Relaxed structures from a DFT study of the reaction MoCl4* → MoCl3* + Cl* (further dissociation; following MoCl5 → MoCl4* + Cl*; the grafted Mo is bonded to one Ru of the surface) on bare Ru(0001)

They can include metastable forms and reference structures, such as a clean host or a free molecule. Learned potentials proposed many of the starting structures, and made any amorphous part.

A slab (Cl5MoRu64, net moment 0.6 μB), relaxed in r2SCAN+rVV10 with the first 32 atoms held:
70
Lattice="10.788 0 0 -5.394 9.3427 0 0 0 22.5" pbc="T T F"
Ru 0 1.557 6
Ru 2.697 1.557 6
Ru 5.394 1.557 6
Ru 8.091 1.557 6
Ru -1.348 3.893 6
Ru 1.349 3.893 6
Ru 4.046 3.893 6
Ru 6.743 3.893 6
Ru -2.697 6.229 6
Ru 0 6.229 6
Ru 2.697 6.229 6
Ru 5.394 6.229 6
Ru -4.045 8.564 6
Ru -1.348 8.564 6
Ru 1.349 8.564 6
Ru 4.046 8.564 6
Ru 1.349 0.779 8.126
Ru 4.045 0.779 8.126
Ru 6.743 0.779 8.126
Ru 9.44 0.779 8.126
Ru 0 3.114 8.126
Ru 2.697 3.114 8.126
Ru 5.394 3.114 8.126
Ru 8.091 3.114 8.126
Ru -1.348 5.45 8.126
Ru 1.349 5.45 8.126
Ru 4.046 5.45 8.126
Ru 6.743 5.45 8.126
Ru -2.697 7.786 8.126
Ru 0 7.786 8.126
Ru 2.697 7.786 8.126
Ru 5.394 7.786 8.126
Ru 5.37 1.571 10.226
Ru 8.103 1.57 10.248
Ru -1.354 3.894 10.242
Ru 2.696 6.22 10.235
Ru 1.347 8.545 10.194
Ru -0.011 1.557 10.272
Ru 2.694 1.558 10.273
Ru 1.334 3.889 10.275
Ru 4.044 3.899 10.253
Ru 6.737 3.884 10.273
Ru -2.698 6.229 10.253
Ru -0.015 6.231 10.283
Ru 5.397 6.224 10.261
Ru -4.048 8.571 10.25
Ru -1.352 8.569 10.255
Ru 4.045 8.578 10.258
Ru 6.751 0.788 12.225
Ru 4.011 0.744 12.322
Ru 1.352 0.782 12.298
Ru 0.016 3.119 12.301
Ru 2.662 3.098 12.291
Ru 1.336 5.445 12.32
Ru -1.358 5.464 12.29
Ru 4.024 5.471 12.305
Ru 6.74 5.494 12.288
Ru -2.736 7.776 12.296
Ru -0.016 7.839 12.313
Ru 2.689 7.768 12.281
Ru 5.434 7.796 12.283
Ru 9.462 0.752 12.372
Ru 5.359 3.139 12.38
Ru 8.1 3.172 12.403
Cl 2.67 6.205 14.243
Mo 6.982 1.695 14.397
Cl -0.138 9.159 14.505
Cl 8.405 3.64 14.733
Cl 8.983 0.412 14.82
Cl 5.108 3.145 14.804

A slab (Cl5MoRu64, net moment 0.9 μB), relaxed in r2SCAN+rVV10 with the first 32 atoms held:
70
Lattice="10.788 0 0 -5.394 9.3427 0 0 0 22.5" pbc="T T F"
Ru 0 1.557 6
Ru 2.697 1.557 6
Ru 5.394 1.557 6
Ru 8.091 1.557 6
Ru -1.348 3.893 6
Ru 1.348 3.893 6
Ru 4.045 3.893 6
Ru 6.743 3.893 6
Ru -2.697 6.228 6
Ru 0 6.228 6
Ru 2.697 6.228 6
Ru 5.394 6.228 6
Ru -4.045 8.564 6
Ru -1.348 8.564 6
Ru 1.348 8.564 6
Ru 4.045 8.564 6
Ru 1.348 0.779 8.126
Ru 4.045 0.779 8.126
Ru 6.743 0.779 8.126
Ru 9.44 0.779 8.126
Ru 0 3.114 8.126
Ru 2.697 3.114 8.126
Ru 5.394 3.114 8.126
Ru 8.091 3.114 8.126
Ru -1.348 5.45 8.126
Ru 1.348 5.45 8.126
Ru 4.045 5.45 8.126
Ru 6.743 5.45 8.126
Ru -2.697 7.786 8.126
Ru 0 7.786 8.126
Ru 2.697 7.786 8.126
Ru 5.394 7.786 8.126
Ru 2.692 1.549 10.215
Ru 1.334 3.897 10.226
Ru 4.052 3.898 10.225
Ru 0.006 1.56 10.276
Ru 5.386 1.559 10.276
Ru 8.084 1.562 10.258
Ru -1.358 3.88 10.265
Ru 6.745 3.888 10.261
Ru -2.708 6.219 10.263
Ru -0.001 6.227 10.253
Ru 2.694 6.226 10.252
Ru 5.395 6.231 10.259
Ru -4.061 8.563 10.267
Ru -1.344 8.567 10.253
Ru 1.348 8.574 10.26
Ru 4.045 8.566 10.259
Ru 1.347 0.752 12.324
Ru 4.029 0.77 12.314
Ru 6.769 0.782 12.302
Ru 9.414 0.77 12.3
Ru -0.031 3.107 12.35
Ru 2.693 3.122 12.321
Ru 8.079 3.092 12.294
Ru 6.726 5.442 12.29
Ru -1.371 5.454 12.298
Ru 1.379 5.488 12.311
Ru 4.038 5.507 12.323
Ru -2.704 7.741 12.291
Ru -0.01 7.784 12.298
Ru 2.707 7.831 12.289
Ru 5.376 7.788 12.289
Ru 5.413 3.119 12.359
Cl -1.301 6.927 14.248
Mo 2.66 3.128 14.501
Cl 2.666 0.682 14.555
Cl 2.637 5.593 14.553
Cl 0.249 3.133 14.828
Cl 5.069 3.143 14.842

A slab (Cl5MoRu64, net moment 0.9 μB), relaxed in r2SCAN+rVV10 with the first 32 atoms held:
70
Lattice="10.788 0 0 -5.394 9.3427 0 0 0 22.5" pbc="T T F"
Ru 0 1.557 6
Ru 2.697 1.557 6
Ru 5.394 1.557 6
Ru 8.091 1.557 6
Ru -1.348 3.893 6
Ru 1.349 3.893 6
Ru 4.046 3.893 6
Ru 6.743 3.893 6
Ru -2.697 6.229 6
Ru 0 6.229 6
Ru 2.697 6.229 6
Ru 5.394 6.229 6
Ru -4.045 8.564 6
Ru -1.348 8.564 6
Ru 1.349 8.564 6
Ru 4.046 8.564 6
Ru 1.349 0.779 8.126
Ru 4.045 0.779 8.126
Ru 6.743 0.779 8.126
Ru 9.44 0.779 8.126
Ru 0 3.114 8.126
Ru 2.697 3.114 8.126
Ru 5.394 3.114 8.126
Ru 8.091 3.114 8.126
Ru -1.348 5.45 8.126
Ru 1.349 5.45 8.126
Ru 4.046 5.45 8.126
Ru 6.743 5.45 8.126
Ru -2.697 7.786 8.126
Ru 0 7.786 8.126
Ru 2.697 7.786 8.126
Ru 5.394 7.786 8.126
Ru 5.379 1.561 10.226
Ru 8.097 1.563 10.225
Ru 1.344 8.557 10.215
Ru 2.688 1.544 10.264
Ru 0.003 1.552 10.261
Ru -1.348 3.895 10.26
Ru 1.337 3.883 10.263
Ru 4.044 3.892 10.253
Ru 6.739 3.89 10.253
Ru -2.698 6.23 10.259
Ru -0.015 6.227 10.267
Ru 2.701 6.231 10.253
Ru 5.394 6.238 10.26
Ru -4.053 8.568 10.257
Ru -1.343 8.567 10.275
Ru 4.037 8.566 10.276
Ru 1.337 0.758 12.294
Ru 4.014 0.772 12.349
Ru 6.739 0.785 12.323
Ru -0.016 3.105 12.291
Ru 2.673 3.118 12.298
Ru 5.424 3.152 12.311
Ru 8.083 3.17 12.323
Ru 1.341 5.405 12.291
Ru 4.035 5.449 12.298
Ru -1.367 5.453 12.29
Ru 6.752 5.495 12.29
Ru -2.722 7.776 12.3
Ru -0.002 7.759 12.324
Ru 2.68 7.777 12.313
Ru 5.419 7.788 12.302
Ru 9.458 0.784 12.358
Cl 2.744 4.593 14.249
Mo 6.7 0.796 14.502
Cl 6.679 3.261 14.553
Cl 1.313 7.692 14.554
Cl 4.29 0.799 14.829
Cl 9.109 0.81 14.842

A slab (Cl5MoRu64), relaxed in r2SCAN+rVV10 with the first 32 atoms held:
70
Lattice="10.788 0 0 -5.394 9.3427 0 0 0 22.5" pbc="T T F"
Ru 0 1.557 6
Ru 2.697 1.557 6
Ru 5.394 1.557 6
Ru 8.091 1.557 6
Ru -1.348 3.893 6
Ru 1.349 3.893 6
Ru 4.046 3.893 6
Ru 6.743 3.893 6
Ru -2.697 6.229 6
Ru 0 6.229 6
Ru 2.697 6.229 6
Ru 5.394 6.229 6
Ru -4.045 8.564 6
Ru -1.348 8.564 6
Ru 1.349 8.564 6
Ru 4.046 8.564 6
Ru 1.349 0.779 8.126
Ru 4.045 0.779 8.126
Ru 6.743 0.779 8.126
Ru 9.44 0.779 8.126
Ru 0 3.114 8.126
Ru 2.697 3.114 8.126
Ru 5.394 3.114 8.126
Ru 8.091 3.114 8.126
Ru -1.348 5.45 8.126
Ru 1.349 5.45 8.126
Ru 4.046 5.45 8.126
Ru 6.743 5.45 8.126
Ru -2.697 7.786 8.126
Ru 0 7.786 8.126
Ru 2.697 7.786 8.126
Ru 5.394 7.786 8.126
Ru 5.372 1.557 10.231
Ru -1.337 3.9 10.207
Ru 4.028 3.893 10.23
Ru 6.745 3.907 10.229
Ru 2.701 6.23 10.249
Ru 1.34 8.546 10.197
Ru 2.692 1.541 10.268
Ru -0.01 1.556 10.275
Ru 8.086 1.556 10.264
Ru 1.344 3.888 10.263
Ru -2.699 6.229 10.266
Ru -0.015 6.235 10.262
Ru 5.398 6.237 10.276
Ru -4.053 8.562 10.263
Ru -1.361 8.575 10.268
Ru 4.048 8.573 10.28
Ru 1.339 0.759 12.298
Ru 6.685 0.756 12.3
Ru -0.023 3.118 12.287
Ru 2.674 3.115 12.289
Ru 5.411 3.156 12.3
Ru -1.372 5.42 12.289
Ru 1.327 5.428 12.302
Ru 4.015 5.444 12.286
Ru -2.721 7.789 12.304
Ru 0.014 7.794 12.299
Ru 2.66 7.786 12.303
Ru 5.413 7.803 12.307
Ru 9.498 0.747 12.407
Ru 4.05 0.779 12.371
Ru 8.128 3.207 12.354
Ru 6.759 5.446 12.362
Mo 7.328 1.983 14.168
Cl 2.758 4.505 14.258
Cl 1.306 7.476 14.328
Cl 6.144 4.198 14.518
Cl 4.877 1.176 14.684
Cl 9.225 0.825 14.918

A slab (Cl5MoRu64), relaxed in r2SCAN+rVV10 with the first 32 atoms held:
70
Lattice="10.788 0 0 -5.394 9.3427 0 0 0 22.5" pbc="T T F"
Ru 0 1.557 6
Ru 2.697 1.557 6
Ru 5.394 1.557 6
Ru 8.091 1.557 6
Ru -1.348 3.893 6
Ru 1.348 3.893 6
Ru 4.045 3.893 6
Ru 6.743 3.893 6
Ru -2.697 6.228 6
Ru 0 6.228 6
Ru 2.697 6.228 6
Ru 5.394 6.228 6
Ru -4.045 8.564 6
Ru -1.348 8.564 6
Ru 1.348 8.564 6
Ru 4.045 8.564 6
Ru 1.348 0.779 8.126
Ru 4.045 0.779 8.126
Ru 6.743 0.779 8.126
Ru 9.44 0.779 8.126
Ru 0 3.114 8.126
Ru 2.697 3.114 8.126
Ru 5.394 3.114 8.126
Ru 8.091 3.114 8.126
Ru -1.348 5.45 8.126
Ru 1.348 5.45 8.126
Ru 4.045 5.45 8.126
Ru 6.743 5.45 8.126
Ru -2.697 7.786 8.126
Ru 0 7.786 8.126
Ru 2.697 7.786 8.126
Ru 5.394 7.786 8.126
Ru 2.684 1.564 10.238
Ru 8.099 1.57 10.204
Ru 1.336 3.896 10.25
Ru 2.69 6.233 10.244
Ru -4.047 8.561 10.247
Ru 1.334 8.565 10.249
Ru 4.036 8.571 10.224
Ru 5.388 1.549 10.281
Ru -0.008 1.567 10.252
Ru -1.345 3.907 10.26
Ru 4.051 3.879 10.27
Ru 6.731 3.887 10.268
Ru -2.701 6.22 10.262
Ru -0.015 6.229 10.257
Ru 5.403 6.222 10.251
Ru -1.347 8.57 10.285
Ru 1.345 0.79 12.282
Ru 9.439 0.774 12.323
Ru -0.038 3.12 12.287
Ru 2.664 3.148 12.3
Ru 8.124 3.137 12.285
Ru -1.368 5.44 12.293
Ru 1.339 5.43 12.292
Ru 4.032 5.431 12.284
Ru 6.761 5.44 12.289
Ru -2.736 7.766 12.32
Ru 2.724 7.814 12.29
Ru 5.37 7.782 12.289
Ru 3.93 0.745 12.42
Ru 6.853 0.781 12.367
Ru 5.42 3.179 12.389
Ru 0.003 7.741 12.371
Mo 5.581 0.865 14.147
Cl 2.648 4.689 14.235
Cl 4.084 8.531 14.256
Cl -2.924 9.3 14.296
Cl 5.649 3.1 14.886
Cl 0.209 7.943 14.867

A slab (Cl5MoRu64), relaxed in r2SCAN+rVV10 with the first 32 atoms held:
70
Lattice="10.788 0 0 -5.394 9.3427 0 0 0 22.5" pbc="T T F"
Ru 0 1.557 6
Ru 2.697 1.557 6
Ru 5.394 1.557 6
Ru 8.091 1.557 6
Ru -1.348 3.893 6
Ru 1.349 3.893 6
Ru 4.046 3.893 6
Ru 6.743 3.893 6
Ru -2.697 6.229 6
Ru 0 6.229 6
Ru 2.697 6.229 6
Ru 5.394 6.229 6
Ru -4.045 8.564 6
Ru -1.348 8.564 6
Ru 1.349 8.564 6
Ru 4.046 8.564 6
Ru 1.349 0.779 8.126
Ru 4.045 0.779 8.126
Ru 6.743 0.779 8.126
Ru 9.44 0.779 8.126
Ru 0 3.114 8.126
Ru 2.697 3.114 8.126
Ru 5.394 3.114 8.126
Ru 8.091 3.114 8.126
Ru -1.348 5.45 8.126
Ru 1.349 5.45 8.126
Ru 4.046 5.45 8.126
Ru 6.743 5.45 8.126
Ru -2.697 7.786 8.126
Ru 0 7.786 8.126
Ru 2.697 7.786 8.126
Ru 5.394 7.786 8.126
Ru 0.012 1.567 10.187
Ru 5.379 1.564 10.207
Ru 4.048 3.897 10.249
Ru 2.703 6.225 10.236
Ru 4.048 8.555 10.226
Ru 2.69 1.539 10.256
Ru 8.082 1.546 10.255
Ru -1.355 3.891 10.264
Ru 1.338 3.895 10.252
Ru 6.742 3.897 10.282
Ru -2.702 6.224 10.261
Ru -0.011 6.231 10.269
Ru 5.403 6.234 10.281
Ru -4.062 8.562 10.262
Ru -1.356 8.557 10.274
Ru 1.347 8.579 10.266
Ru 1.337 0.782 12.287
Ru 4.034 0.77 12.297
Ru 9.526 0.773 12.334
Ru -0.009 3.091 12.276
Ru 2.659 3.118 12.285
Ru 5.386 3.115 12.296
Ru 1.348 5.415 12.283
Ru 4.04 5.42 12.299
Ru -1.375 5.457 12.299
Ru 6.767 5.452 12.306
Ru -2.714 7.772 12.299
Ru -0.019 7.771 12.334
Ru 2.622 7.783 12.335
Ru 6.665 0.761 12.408
Ru 8.107 3.167 12.379
Ru 5.4 7.791 12.376
Mo 8.483 0.519 14.236
Cl 2.715 4.589 14.243
Cl 5.211 1.622 14.25
Cl 1.554 7.815 14.554
Cl 4.821 8.179 14.794
Cl 8.331 2.777 14.906

A slab (Cl5MoRu64), relaxed in r2SCAN+rVV10 with the first 32 atoms held:
70
Lattice="10.788 0 0 -5.394 9.3427 0 0 0 22.5" pbc="T T F"
Ru 0 1.557 6
Ru 2.697 1.557 6
Ru 5.394 1.557 6
Ru 8.091 1.557 6
Ru -1.348 3.893 6
Ru 1.349 3.893 6
Ru 4.046 3.893 6
Ru 6.743 3.893 6
Ru -2.697 6.229 6
Ru 0 6.229 6
Ru 2.697 6.229 6
Ru 5.394 6.229 6
Ru -4.045 8.564 6
Ru -1.348 8.564 6
Ru 1.349 8.564 6
Ru 4.046 8.564 6
Ru 1.349 0.779 8.126
Ru 4.045 0.779 8.126
Ru 6.743 0.779 8.126
Ru 9.44 0.779 8.126
Ru 0 3.114 8.126
Ru 2.697 3.114 8.126
Ru 5.394 3.114 8.126
Ru 8.091 3.114 8.126
Ru -1.348 5.45 8.126
Ru 1.349 5.45 8.126
Ru 4.046 5.45 8.126
Ru 6.743 5.45 8.126
Ru -2.697 7.786 8.126
Ru 0 7.786 8.126
Ru 2.697 7.786 8.126
Ru 5.394 7.786 8.126
Ru 5.398 1.572 10.25
Ru 8.09 1.561 10.238
Ru -1.336 3.884 10.236
Ru 4.04 3.896 10.216
Ru -2.697 6.242 10.248
Ru -0.007 6.225 10.245
Ru 2.709 6.225 10.246
Ru 1.347 8.551 10.18
Ru -0.006 1.56 10.274
Ru 2.697 1.563 10.283
Ru 1.337 3.881 10.267
Ru 6.728 3.873 10.284
Ru 5.386 6.246 10.259
Ru -4.047 8.564 10.258
Ru -1.352 8.573 10.27
Ru 4.049 8.582 10.275
Ru 6.762 0.686 12.329
Ru 1.342 0.768 12.299
Ru 0.031 3.093 12.299
Ru 2.677 3.123 12.318
Ru -1.37 5.433 12.279
Ru 4.062 5.441 12.287
Ru 1.332 5.471 12.281
Ru 6.758 5.511 12.307
Ru -2.727 7.818 12.29
Ru 0.01 7.761 12.283
Ru 2.685 7.763 12.293
Ru 5.414 7.809 12.297
Ru 4.011 0.753 12.368
Ru 9.449 0.804 12.366
Ru 8.069 3.171 12.374
Ru 5.396 3.177 12.459
Mo 6.545 1.62 14.227
Cl 1.346 6.963 14.248
Cl 3.974 4.034 14.262
Cl -2.654 4.782 14.262
Cl 4.429 0.774 14.891
Cl 8.834 1.26 14.85

A slab (Cl5MoRu64), relaxed in r2SCAN+rVV10 with the first 32 atoms held:
70
Lattice="10.788 0 0 -5.394 9.3427 0 0 0 22.5" pbc="T T F"
Ru 0 1.557 6
Ru 2.697 1.557 6
Ru 5.394 1.557 6
Ru 8.091 1.557 6
Ru -1.348 3.893 6
Ru 1.349 3.893 6
Ru 4.046 3.893 6
Ru 6.743 3.893 6
Ru -2.697 6.229 6
Ru 0 6.229 6
Ru 2.697 6.229 6
Ru 5.394 6.229 6
Ru -4.045 8.564 6
Ru -1.348 8.564 6
Ru 1.349 8.564 6
Ru 4.046 8.564 6
Ru 1.349 0.779 8.126
Ru 4.045 0.779 8.126
Ru 6.743 0.779 8.126
Ru 9.44 0.779 8.126
Ru 0 3.114 8.126
Ru 2.697 3.114 8.126
Ru 5.394 3.114 8.126
Ru 8.091 3.114 8.126
Ru -1.348 5.45 8.126
Ru 1.349 5.45 8.126
Ru 4.046 5.45 8.126
Ru 6.743 5.45 8.126
Ru -2.697 7.786 8.126
Ru 0 7.786 8.126
Ru 2.697 7.786 8.126
Ru 5.394 7.786 8.126
Ru -0.005 1.576 10.235
Ru 2.687 1.556 10.244
Ru 5.38 1.564 10.18
Ru 8.091 1.559 10.24
Ru 4.046 3.909 10.246
Ru 2.693 6.224 10.216
Ru -4.037 8.563 10.247
Ru -1.351 3.891 10.274
Ru 1.33 3.893 10.268
Ru 6.757 3.891 10.275
Ru -2.701 6.231 10.257
Ru 0.003 6.231 10.284
Ru 5.402 6.218 10.258
Ru -1.345 8.561 10.269
Ru 1.361 8.566 10.251
Ru 4.02 8.566 10.284
Ru 1.316 0.774 12.279
Ru 4.026 0.804 12.284
Ru 6.663 0.848 12.333
Ru 2.705 3.093 12.28
Ru 5.364 3.122 12.293
Ru -0.005 3.155 12.299
Ru 1.343 5.431 12.317
Ru -1.365 5.456 12.299
Ru 4.042 5.473 12.286
Ru 6.769 5.461 12.297
Ru -2.687 7.746 12.289
Ru 5.452 7.776 12.305
Ru 9.474 0.732 12.378
Ru 8.116 3.122 12.366
Ru -0.036 7.777 12.367
Ru 2.746 7.763 12.45
Mo 7.391 0.228 14.23
Cl 4.003 2.354 14.249
Cl 2.784 6.1 14.256
Cl -5.278 9.321 14.265
Cl 8.199 2.397 14.856
Cl 0.223 8.134 14.892
